Relaxed structures: F-43m CdS(110) on Pnma Sr3SiO(100)

3 cells of CdS(110) on 1 of Sr3SiO(100), with [1-1-2] along [001]; the film is strained by −0.8% and −0.9% in the plane and +1.0% along its normal. The learned potential PET-MAD placed the film on the substrate, for up to three pairs of terminations. DFT then relaxed up to 6 Å on each side of the interface, with the rest of the substrate held and the rest of the film rigid, and the same atoms of each slab alone.

The strained slab of F-43m CdS(110) alone (33 Cd and 33 S atoms), relaxed in r2SCAN+rVV10:
66
Lattice="7.1204 0 0 0 10.0566 0 0 0 34.56" pbc="T T F"
S 5.273 1.923 6.679
S 0.526 5.276 6.679
S 2.899 8.627 6.679
Cd 3.134 0.921 7.341
Cd 5.508 4.274 7.34
Cd 0.76 7.626 7.34
Cd 6.351 1.162 8.807
Cd 1.604 4.514 8.807
Cd 3.977 7.866 8.807
S 1.616 1.989 8.985
S 3.99 5.341 8.984
S 6.363 8.693 8.984
S 5.201 1.972 10.973
S 0.454 5.324 10.973
S 2.827 8.677 10.973
Cd 2.811 1.148 11.061
Cd 5.184 4.5 11.061
Cd 0.437 7.853 11.061
Cd 6.329 1.174 13.096
S 1.6 1.996 13.094
Cd 1.582 4.527 13.096
S 3.974 5.349 13.094
Cd 3.955 7.879 13.096
S 6.347 8.701 13.094
Cd 2.769 1.174 15.189
S 5.161 1.996 15.187
Cd 5.142 4.527 15.189
S 0.414 5.349 15.187
Cd 0.395 7.879 15.189
S 2.787 8.701 15.187
Cd 6.329 1.174 17.281
S 1.6 1.996 17.279
Cd 1.582 4.527 17.281
S 3.974 5.349 17.279
Cd 3.955 7.879 17.281
S 6.347 8.701 17.279
Cd 2.769 1.174 19.373
S 5.161 1.996 19.372
Cd 5.142 4.527 19.373
S 0.414 5.349 19.372
Cd 0.395 7.879 19.373
S 2.787 8.701 19.372
Cd 6.329 1.174 21.466
S 1.6 1.996 21.464
Cd 1.582 4.527 21.466
S 3.974 5.349 21.464
Cd 3.955 7.879 21.466
S 6.347 8.701 21.464
Cd 2.81 1.149 23.497
Cd 5.183 4.501 23.497
Cd 0.436 7.853 23.497
S 5.2 1.973 23.588
S 0.453 5.325 23.588
S 2.827 8.677 23.588
S 1.616 1.989 25.575
S 3.99 5.341 25.575
S 6.363 8.694 25.575
Cd 6.351 1.162 25.753
Cd 1.604 4.514 25.753
Cd 3.977 7.867 25.753
Cd 3.134 0.922 27.219
Cd 5.507 4.274 27.219
Cd 0.76 7.626 27.219
S 5.272 1.924 27.881
S 0.525 5.276 27.881
S 2.899 8.628 27.881
